Crystal record: Rb2TeBr2Cl2I2 (C2/m)

This crystal was modelled from Rb2TeBr4I2 (I4/m; itself a constructed crystal) by replacing 50% of the Br by Cl in an ordered pattern.

Structure relaxed by r2SCAN in the program VASP. Relaxed separately: the hybrid HSE06 (VASP) and PBEsol (GPAW).

Computing times, on virtual CPUs of a shared Intel Xeon server
Method | k-points | One run
r2SCAN (VASP) | 5×5×5 | not given
r2SCAN (GPAW) | 5×5×5 | 7.4 min on 4 CPUs
PBEsol (GPAW) | 5×5×5 | 4.6 min on 2 CPUs
LAK (VASP) | 5×5×5 | not given
TASK (GPAW) | 5×5×5 | 7.3 min on 4 CPUs
DSH (VASP) | 3×3×3 | not given
HSE06 (VASP) | 2×2×2 | not given
One run is the wall time to compute the 9-atom cell from scratch, at fixed geometry with those k-points, plus any analysis of its bands, orbitals and charges, which differs between methods. One run of DSH (VASP) leaves out the run for its permittivity. Semilocal runs correct the energies, forces and stresses of HSE06 (VASP) for a coarse k-mesh, and a single run's time leaves them out.

Spin-orbit coupling is left out of the properties listed below, though the crystal holds I and Te. The formation energy's elemental references include the Br2 molecule and the I2 molecule. The HSE06 k-mesh is coarse, which can put its gap about 0.05 eV off.

The crystal is monoclinic (C2/m). Its primitive cell in POSCAR format:
Rb2TeBr2Cl2I2
1.0
-3.7282 3.7867 5.6465
3.7282 -3.7867 5.6465
3.9539 4.009 -5.6465
Br Cl Rb Te I
2 2 2 1 2
Direct
0.2889 0.1831 0.4719
0.7111 0.8169 0.5281
0.1794 0.7109 0.8903
0.8206 0.2891 0.1097
0.7672 0.2672 0.5
0.2328 0.7328 0.5
0 0 0
0.2614 0.2614 0
0.7386 0.7386 0

Property | Method and value
Band gap (eV) | r2SCAN gives 2.01, HSE06 gives 2.56, PBEsol gives 1.71
Formation energy (eV/atom) | r2SCAN gives −1.274, HSE06 gives −1.127, PBEsol gives −1.186
Volume per atom (Å³) | r2SCAN gives 37.54, HSE06 gives 39.35, PBEsol gives 35.70
Bulk modulus (GPa) | r2SCAN gives 10, PBEsol gives 10

In r2SCAN the gap is indirect; the valence edge is mainly I p and Br p; the conduction edge is mainly Te p and I p. Local-orbital LDA in the program SIESTA disagrees on the volume per atom, giving 31.53 Å³.

At 0 K, PBEsol finds no imaginary vibration at the zone centre, though the machine-learned potential PET-MAD-S 1.6 finds a vibration that is very soft or unstable.